Relaxed structures: amorphous La54Nb36Y10 oxide

A learned potential made each cell by melting and quenching, and DFT then relaxed it at 0 K.

A cell of the glass, with its volume free (La19Nb13O67Y4), relaxed in r2SCAN+rVV10:
103
Lattice="11.4966 0 0 0 11.4966 0 0 0 11.4966" pbc="T T T"
O 4.019 3.757 0.039
Nb 4.714 9.628 0.012
La 2.628 1.623 0.317
O 3.867 6.439 0.645
La 6.103 5.741 0.817
O 6.24 10.508 0.836
O 7.665 3.899 0.902
La 10.182 0.465 0.962
O 0.252 2.546 1.035
La 10.862 6.56 0.994
O 9.142 9.954 0.983
O 0.706 10.699 0.966
La 6.697 1.479 1.074
O 1.016 8.141 1.341
O 3.643 9.059 1.32
O 1.468 5.174 1.61
O 4.561 1.61 1.769
O 8.603 1.254 2.482
O 2.421 2.835 2.505
Nb 0.337 9.566 2.505
O 7.208 6.72 2.56
La 2.869 7.167 2.624
La 7.805 9.096 2.691
Nb 0.709 3.744 2.822
O 10.598 5.093 2.873
O 10.408 8.282 2.867
Nb 4.353 3.059 3.074
La 8.627 3.711 3.104
O 10.683 11.074 3.211
O 6.288 2.905 3.334
O 4.361 4.992 3.282
O 10.837 2.522 3.566
O 1.698 9.386 3.719
O 5.534 9.021 3.767
Nb 9.292 0.467 4.347
O 1.27 6.733 4.435
O 7.82 10.903 4.435
O 1.241 4.009 4.59
La 6.33 6.671 4.732
O 4.03 2.561 4.797
O 8.151 8.153 4.808
La 10.289 6.948 4.866
O 3.798 7.447 4.967
O 8.701 2.112 5.147
O 8.337 5.17 5.112
Nb 4.712 9.571 5.337
O 5.216 11.282 5.748
La 3.23 4.686 5.833
Nb 1.961 7.849 5.77
La 10.936 3.079 5.949
O 10.109 11.142 5.874
La 6.165 2.101 5.963
O 0.293 8.656 6.083
O 2.897 9.649 6.205
Y 0.881 10.803 6.519
O 10.532 5.185 6.591
O 5.728 8.695 6.609
La 8.098 9.537 6.697
O 5 3.927 6.99
O 2.431 0.964 7.112
Nb 8.45 5.331 7.107
O 6.795 6.18 7.057
O 2.182 6.614 7.129
O 9.302 7.462 7.071
O 0.051 1.265 7.279
O 1.779 3.707 7.39
O 7.973 0.521 7.711
O 8.037 3.64 7.756
O 5.4 1.431 8.104
Nb 1.569 2.114 8.393
La 3.723 11.065 8.469
La 0.543 5.555 8.581
O 1.302 10.406 8.606
O 11.146 3.261 8.746
O 7.539 8.308 8.836
La 10.144 0.462 8.907
O 9.23 5.718 8.913
La 5.491 7.233 8.922
O 9.552 9.756 8.995
Nb 9.496 7.733 9.054
O 11.361 7.784 9.095
Nb 6.831 0.704 9.168
Y 4.887 3.521 9.21
O 3.184 1.928 9.424
O 3.608 5.451 9.417
O 5.966 10.57 9.476
O 3.777 8.83 9.805
O 6.365 5.205 9.997
O 0.653 1.313 10.09
O 6.58 2.339 10.242
Y 8.249 4.038 10.18
O 1.56 3.834 10.351
O 8.161 0.22 10.53
La 1.492 8.999 10.485
O 9.602 2.202 10.657
O 1.351 6.5 10.72
Nb 11.256 3.162 10.765
Y 7.811 9.517 10.775
O 9.156 7.564 10.939
O 3.634 11.157 10.954
O 10.345 4.757 11.052
Nb 2.814 5.274 11.117
O 6.013 8.097 11.19

A cell of the glass, with its volume free (La20Nb13O67Y3), relaxed in r2SCAN+rVV10:
103
Lattice="11.4263 0 0 0 11.4263 0 0 0 11.4263" pbc="T T T"
La 8.886 6.345 0.13
La 5.405 7.528 0.127
O 6.698 9.63 0.229
O 8.599 0.453 0.304
La 5.623 0.537 0.395
O 6.482 5.147 0.419
O 11.18 4.589 0.564
O 3.302 0.098 0.77
O 0.985 7.301 0.785
La 2.162 5.431 0.855
O 9.617 8.429 0.889
O 10.65 1.715 1.302
O 2.186 3.008 1.486
O 1.283 9.917 1.76
Nb 3.311 9.921 1.935
Nb 8.927 1.041 2.12
O 3.722 8.038 2.114
La 6.557 3.739 2.301
O 8.696 5.504 2.332
La 7.757 9.435 2.253
O 5.142 10.418 2.34
O 7.076 0.717 2.402
O 4.733 2.085 2.393
O 8.607 2.912 2.374
O 4.018 4.739 2.489
O 6.686 7.276 2.58
La 0.067 7.944 2.753
La 10.69 3.825 2.946
O 9.61 10.883 2.886
Nb 3.207 3.081 3.054
O 0.635 5.678 3.241
La 0.599 0.2 3.392
O 2.918 10.773 3.681
Nb 7.939 6.355 3.835
O 9.21 7.83 3.769
O 1.481 2.448 3.877
Y 5.336 0.543 3.995
O 9.971 1.667 4.139
La 4.564 6.735 4.078
O 6.415 5.091 4.215
O 0.135 9.596 4.394
O 2.078 7.427 4.485
O 7.226 10.216 4.562
O 2.935 4.671 4.772
O 9.067 4.986 4.79
O 4 2.234 4.853
O 7.08 1.9 4.97
Nb 1.443 5.704 5.062
O 4.55 8.769 5.214
O 7.04 7.592 5.383
O 0.055 4.361 5.526
Nb 8.791 1.475 5.572
La 9.649 9.127 5.656
Nb 6.201 9.363 5.844
La 2.213 9.552 5.754
O 5.335 11.199 6.12
O 1.128 0.306 6.169
La 1.926 2.472 6.251
La 5.381 3.721 6.255
O 9.244 11.317 6.449
Nb 9.714 4.871 6.62
O 4.945 6.014 6.636
O 9.691 6.798 6.748
O 9.363 2.703 6.821
O 1.472 6.355 6.858
O 0.205 9.13 6.992
O 3.398 3.753 7.378
O 8.008 4.691 7.478
O 7.071 9.212 7.533
O 6.138 1.841 7.736
O 3.842 9.944 7.761
Nb 4.889 0.372 7.947
La 6.76 6.752 7.891
O 10.912 4.719 8.084
La 11.273 11.165 8.12
Y 11.329 7.309 8.197
O 3.301 1.198 8.282
La 3.277 5.748 8.423
Y 7.802 2.82 8.854
O 5.866 4.458 8.89
O 9.068 0.901 9.227
O 4.673 7.709 9.165
O 10.194 9.22 9.187
O 1.882 7.821 9.256
Nb 3.263 9.112 9.396
O 1.892 10.502 9.543
O 5.641 11.154 9.522
O 0.198 2.398 9.722
La 7.968 9.834 9.771
O 1.646 4.653 10.013
O 10.582 6.283 10.018
Nb 11.236 4.41 10.098
O 7.437 7.433 10.06
O 9.413 3.398 10.346
La 2.216 1.423 10.642
Nb 5.381 4.046 10.628
O 11.285 0.1 10.666
Nb 10.069 1.503 10.757
O 4.092 5.533 10.838
O 4.165 2.644 10.87
O 6.745 2.647 10.888
La 0.27 9.135 11.072
O 3.696 9.202 11.237

A cell of the glass, with its volume free (La19Nb13O67Y4), relaxed in r2SCAN+rVV10:
103
Lattice="11.536 0 0 0 11.536 0 0 0 11.536" pbc="T T T"
O 10.946 3.441 0.089
Nb 3.981 11.306 0.194
O 7.07 7.737 0.361
O 5.547 10.107 0.505
O 4.958 1.293 0.651
La 7.406 0.236 0.786
O 5.255 4.613 0.885
O 9.793 6.646 0.924
O 3.966 7.551 0.867
Nb 9.373 2.999 0.992
La 0.532 7.198 1.106
La 0.604 0.143 1.314
O 7.286 2.485 1.382
O 11.228 9.482 1.353
La 7.446 5.745 1.514
O 8.437 9.862 1.518
O 2.885 10.723 1.607
O 9.896 1.325 1.883
O 2.852 2.805 2.102
O 2.736 5.578 2.097
Y 6.528 8.899 2.308
Y 5.146 2.848 2.363
O 9.34 4.056 2.509
Nb 3.79 7.176 2.632
O 6.393 11.19 2.851
O 5.504 6.51 3.054
O 2.046 8.026 3.124
O 0.307 3.438 3.234
O 8.099 7.592 3.249
Nb 2.053 3.93 3.37
La 9.831 9.332 3.357
O 4.575 8.804 3.509
O 0.798 0.166 3.578
O 7.021 4.469 3.675
O 10.962 7.209 3.684
O 4.213 4.287 3.838
La 2.798 10.279 4.017
Y 10.012 2.106 4.064
O 5.053 1.612 4.154
La 9.161 5.7 4.357
Nb 6.329 0.248 4.594
O 1.549 5.695 4.559
Nb 5.601 5.054 4.791
Nb 0.95 7.461 4.793
O 9.896 11.198 4.831
O 7.866 1.366 4.894
O 0.443 9.437 4.85
O 2.221 3.16 5.101
O 7.188 10.007 5.079
O 9.722 3.786 5.497
O 4.716 10.927 5.483
Nb 0.203 11.398 5.585
O 11.413 1.683 5.743
O 2.725 8.27 5.716
O 4.766 6.412 5.812
O 7.41 5.767 6.018
La 5.409 8.65 6.048
La 3.72 1.841 6.14
O 5.438 3.739 6.19
O 2.051 11.417 6.17
O 0.418 7.244 6.64
La 0.541 3.886 6.709
La 8.551 10.793 6.737
O 8.958 8.159 6.766
La 7.808 3.184 6.862
O 6.5 0.805 7.005
O 11.046 10.822 7.36
Nb 2.406 7.667 7.509
Nb 8.115 6.714 7.687
O 2.413 5.833 7.824
O 1.907 2.364 7.936
O 9.135 1.358 7.974
O 9.12 5.163 7.989
O 4.106 8.13 8.039
La 4.723 5.272 8.065
O 6.393 9.847 8.124
O 4.076 0.938 8.247
O 6.364 7.003 8.243
La 10.811 8.604 8.405
Nb 5.675 0.02 8.53
O 1.561 8.989 8.569
O 6.547 3.919 8.68
La 1.993 11.421 8.669
O 0.046 4.175 8.897
O 8.805 7.421 9.404
Nb 9.808 0.657 9.55
O 9.344 10.377 9.759
O 0.063 0.843 9.942
O 4.191 10.509 9.881
O 6.583 0.722 9.956
La 1.502 3.065 10.17
La 10.159 5.368 10.17
O 4.408 6.398 10.187
La 5.537 8.428 10.159
O 3.827 3.865 10.33
O 11.238 7.71 10.492
La 6.247 3.089 10.676
O 8.951 1.581 10.89
O 2.404 0.661 10.991
O 1.769 5.413 11.23
O 8.333 4.286 11.331
Nb 3.628 5.358 11.51
Y 9.226 8.499 11.452

A cell of the glass, with its volume free (La19Nb13O67Y4), relaxed in r2SCAN+rVV10:
103
Lattice="11.5922 0 0 0 11.5922 0 0 0 11.5922" pbc="T T T"
O 0.517 3.781 0.045
O 8.645 4.034 0.03
O 2.025 8.147 0.079
O 5.3 9.889 0.208
La 0.324 1.383 0.336
Nb 4.279 11.573 0.293
O 5.345 3.429 0.408
La 7.724 1.671 0.454
O 6.752 5.794 0.509
O 10.704 5.639 0.631
Nb 1.561 9.816 0.733
O 3.124 1.514 0.778
O 9.692 0.684 0.872
Nb 4.997 5.392 0.919
O 4.464 7.224 0.93
O 5.648 0.689 1.425
O 7.372 8.905 1.687
La 8.711 6.472 1.798
O 3.234 10.386 1.805
O 1.874 5.349 1.916
Nb 0.175 4.557 2.014
La 10.067 10.315 2.039
O 0.729 11.334 1.957
O 11.186 2.847 2.319
O 0.906 8.922 2.446
La 4.513 2.374 2.65
La 5.049 8.785 2.603
O 4.76 4.838 2.696
O 9.616 8.149 3.142
O 10.663 5.565 3.233
O 8.006 4.384 3.397
O 2.558 1.166 3.678
O 6.947 7.058 3.658
Y 1.972 10.653 3.749
O 6.271 10.157 4.006
O 1.074 4.029 4.154
La 3.089 5.531 4.214
La 11.555 7.644 4.203
O 9.345 10.817 4.161
O 3.779 7.676 4.25
O 5.615 1.397 4.585
Nb 7.193 5.478 4.641
O 3.55 3.314 4.684
Nb 1.78 2.374 4.863
La 10.226 3.757 4.876
La 8.115 8.952 4.917
O 0.038 1.637 4.967
O 3.845 10.372 5.137
O 0.571 10.109 5.348
Nb 5.544 11.297 5.349
O 5.751 4.741 5.476
O 8.679 5.658 5.752
La 10.259 0.048 6.063
O 10.288 8.404 6.134
O 1.392 7.613 6.152
O 7.079 10.842 6.378
La 3.848 8.24 6.518
La 4.934 2.843 6.562
O 11.324 4.757 6.575
O 6.471 7.866 6.564
O 2.232 2.11 6.718
O 3.477 5.602 6.737
O 10.072 2.344 6.963
O 4.78 0.479 7.134
Nb 0.546 9.064 7.125
O 7.275 2.302 7.231
La 10.048 6.371 7.67
O 2.306 9.506 7.742
O 11.569 10.849 7.904
La 0.55 3.179 8.159
Nb 8.73 2.247 8.358
Nb 6.762 7.967 8.417
La 2.722 0.027 8.505
O 9.047 0.347 8.495
Nb 3.687 5.494 8.556
O 5.149 9.261 8.608
O 11.206 8.334 8.651
O 8.038 9.339 8.74
La 6.582 11.451 8.66
O 4.806 3.776 8.805
O 5.361 6.436 8.827
O 7.979 6.549 8.767
O 9.051 4.14 8.95
O 2.232 4.394 9.194
O 2.834 7.08 9.171
O 11.215 5.347 9.539
Y 10.123 10.095 9.579
O 1.809 1.696 9.721
O 7.4 2.172 9.849
La 6.887 4.69 9.867
O 10.522 2.396 10.034
O 4.627 0.786 10.179
Y 3.565 2.908 10.546
O 6.468 7.984 10.529
Y 4.151 8.404 10.517
Nb 10.27 4.172 10.711
O 2.864 10.478 10.829
La 1.431 6.063 10.942
O 7.537 11.109 10.922
O 3.743 5.175 11.023
O 0.132 10.408 11.207
O 9.261 8.928 11.403
Nb 7.393 9.308 11.479

A cell of the glass, with its volume free (La20Nb13O67Y3), relaxed in r2SCAN+rVV10:
103
Lattice="11.5134 0 0 0 11.5134 0 0 0 11.5134" pbc="T T T"
Nb 10.261 3.804 0.396
La 6.738 4.752 0.636
O 3.918 1.527 0.789
O 11.287 2.286 0.761
O 2.541 4.541 0.777
O 1.474 6.991 0.795
O 10.344 8.063 0.835
O 7.989 6.859 1.045
O 0.609 9.943 1.117
La 2.879 10.712 1.179
O 11.141 5.208 1.342
O 5.313 6.766 1.623
La 7.514 0.174 1.938
O 9.871 0.263 1.864
O 9.087 3.717 1.932
Nb 6.47 8.235 1.947
O 5.445 9.788 2.036
O 8.199 9.307 2.055
Nb 1.512 5.315 2.172
O 6.397 3.026 2.351
La 9.576 6.246 2.749
O 2.966 8.855 2.694
La 10.624 9.76 2.889
O 2.993 6.116 3.09
La 4.272 2.14 3.221
O 7.26 5.404 3.161
O 1.172 3.839 3.298
O 0.524 6.828 3.332
La 10.764 2.065 3.454
O 5.922 0.563 3.608
Nb 7.759 3.602 3.637
O 2.897 0.187 3.739
O 8.472 1.772 3.891
O 6.541 8.012 3.902
Nb 2.25 7.748 3.979
O 11.093 11.496 4.24
O 9.5 8.062 4.337
O 9.473 4.43 4.442
La 4.832 10.147 4.365
O 3.956 3.98 4.519
La 5.32 5.857 4.729
O 1.037 9.142 4.657
O 3.826 8.028 5.134
O 6.978 3.717 5.332
Nb 7.985 8.402 5.429
O 7.182 10.077 5.444
Y 1.306 11.365 5.444
O 0.429 2.105 5.755
La 1.96 4.038 5.756
O 1.8 6.465 5.774
La 7.213 1.045 5.892
O 4.93 0.365 6.055
O 7.464 6.733 6.186
La 11.324 7.686 6.194
Y 8.709 4.744 6.581
O 9.217 8.65 6.856
O 3.57 2.924 7.01
O 4.945 6.043 7.086
O 9.474 2.754 7.169
O 2.477 0.528 7.261
O 10.818 5.567 7.43
O 11.351 11.492 7.375
Nb 4.237 1.242 7.541
La 3.238 7.584 7.455
O 1.222 8.834 7.479
Nb 11.084 1.881 7.621
O 6.036 2.316 7.591
O 8.245 0.445 7.807
O 3.953 9.916 8.025
O 0.783 3.2 8.244
O 7.46 4.691 8.349
La 4.95 4.191 8.534
O 6.861 9.399 8.598
La 9.334 10.22 8.574
O 2.304 5.476 8.702
La 6.851 6.931 8.818
Nb 0.456 5.372 8.946
La 1.716 10.576 8.949
O 5.457 0.341 9
La 7.921 2.274 9.208
Nb 5.241 9.82 9.382
O 10.433 1.378 9.473
O 3.696 2.032 9.512
O 4.686 7.971 9.484
O 0.242 6.993 9.815
O 8.858 7.819 9.787
O 11.318 9.731 10.073
O 0.014 4.292 10.434
O 5.449 5.665 10.445
O 5.901 2.995 10.513
Nb 5.111 1.251 10.8
La 1.894 2.678 10.803
O 8.745 3.926 10.846
O 2.332 8.934 10.808
O 1.53 0.454 10.986
O 8.944 10.37 11.046
O 4.514 10.72 10.983
O 6.867 0.832 11.345
Nb 0.554 8.362 11.333
Y 10.87 0.114 11.423
La 3.729 6.901 11.439
O 6.65 8.67 11.388
Nb 8.604 8.551 11.454
